Relaxed structures: Im-3m Ta(110) on P63/mmc Er(10-11)

6 cells of Ta(110) on 2 of Er(10-11), with [001] along [2-1-1-3]; the film is strained by +1.3% and −3.2% in the plane and +1.0% along its normal. The learned potential PET-MAD placed the film on the substrate, for up to three pairs of terminations. DFT then relaxed up to 6 Å on each side of the interface, with the rest of the substrate held and the rest of the film rigid, and the same atoms of each slab alone.

The interface (Er20Ta30), relaxed in r2SCAN+rVV10:
50
Lattice="1.7842 6.3231 0 -7.1369 0 0 0 0 38.4" pbc="T T F"
Er -3.564 1.015 7.528
Er 0.004 1.015 7.528
Er -3.57 4.405 7.966
Er -0.002 4.405 7.966
Er -5.352 2.494 10.175
Er -1.783 2.494 10.175
Er -5.354 5.89 10.645
Er -1.786 5.89 10.645
Er -3.569 4.002 13.013
Er 0 4.002 13.013
Er -5.353 1.092 13.462
Er -1.784 1.092 13.462
Er -5.363 5.548 15.737
Er -1.797 5.547 15.743
Er -3.556 2.59 16.106
Er 0.009 2.582 16.119
Er -1.724 0.642 18.606
Er -5.412 0.71 18.564
Er -5.262 4.109 18.802
Er -1.636 4.097 18.807
Ta -4.794 5.973 21.341
Ta -3.849 0.71 21.352
Ta -1.201 1.81 21.436
Ta -5.715 2.768 21.447
Ta -3.059 3.855 21.432
Ta -0.296 4.958 21.355
Ta -1.664 0.186 23.707
Ta -6.114 1.224 23.707
Ta -3.45 2.276 23.708
Ta -0.787 3.351 23.714
Ta -5.231 4.396 23.708
Ta -2.557 5.455 23.712
Ta -3.894 0.708 26.06
Ta -1.217 1.762 26.06
Ta -5.678 2.816 26.06
Ta -3.002 3.869 26.06
Ta -0.325 4.923 26.06
Ta -4.786 5.977 26.06
Ta -1.663 0.18 28.44
Ta -6.124 1.234 28.44
Ta -3.448 2.288 28.44
Ta -0.771 3.341 28.44
Ta -5.232 4.395 28.44
Ta -2.556 5.449 28.44
Ta -3.893 0.705 30.67
Ta -1.216 1.758 30.67
Ta -5.677 2.812 30.67
Ta -3.001 3.866 30.67
Ta -0.324 4.92 30.67
Ta -4.785 5.974 30.67

The slab of P63/mmc Er(10-11) alone (Er20), relaxed in r2SCAN+rVV10:
20
Lattice="1.7842 6.3231 0 -7.1369 0 0 0 0 25.6" pbc="T T F"
Er -3.564 1.015 7.087
Er 0.004 1.015 7.087
Er -3.57 4.405 7.526
Er -0.002 4.405 7.526
Er -5.352 2.494 9.734
Er -1.783 2.494 9.734
Er -5.354 5.89 10.204
Er -1.786 5.89 10.204
Er -3.569 4.002 12.572
Er 0 4.002 12.572
Er -5.353 1.092 13.021
Er -1.784 1.092 13.021
Er -5.364 5.522 15.248
Er -1.795 5.523 15.248
Er -3.569 2.603 15.714
Er -0.001 2.603 15.713
Er -5.357 0.658 17.828
Er -1.789 0.658 17.829
Er -5.367 4.123 18.27
Er -1.799 4.123 18.269

The strained slab of Im-3m Ta(110) alone (Ta30), relaxed in r2SCAN+rVV10:
30
Lattice="1.7842 6.3231 0 -7.1369 0 0 0 0 22.4" pbc="T T F"
Ta -3.873 0.667 6.585
Ta -1.196 1.721 6.585
Ta -5.657 2.775 6.585
Ta -2.981 3.829 6.585
Ta -0.304 4.883 6.586
Ta -4.764 5.936 6.585
Ta -1.641 0.14 8.844
Ta -6.102 1.194 8.844
Ta -3.425 2.248 8.844
Ta -0.749 3.302 8.845
Ta -5.21 4.356 8.845
Ta -2.533 5.409 8.844
Ta -3.872 0.667 11.202
Ta -1.196 1.721 11.202
Ta -5.656 2.775 11.202
Ta -2.98 3.828 11.202
Ta -0.304 4.882 11.202
Ta -4.764 5.936 11.202
Ta -1.642 0.139 13.582
Ta -6.103 1.193 13.582
Ta -3.426 2.247 13.582
Ta -0.75 3.3 13.582
Ta -5.21 4.354 13.582
Ta -2.534 5.408 13.582
Ta -3.871 0.664 15.812
Ta -1.195 1.718 15.812
Ta -5.655 2.771 15.812
Ta -2.979 3.825 15.812
Ta -0.302 4.879 15.812
Ta -4.763 5.933 15.812
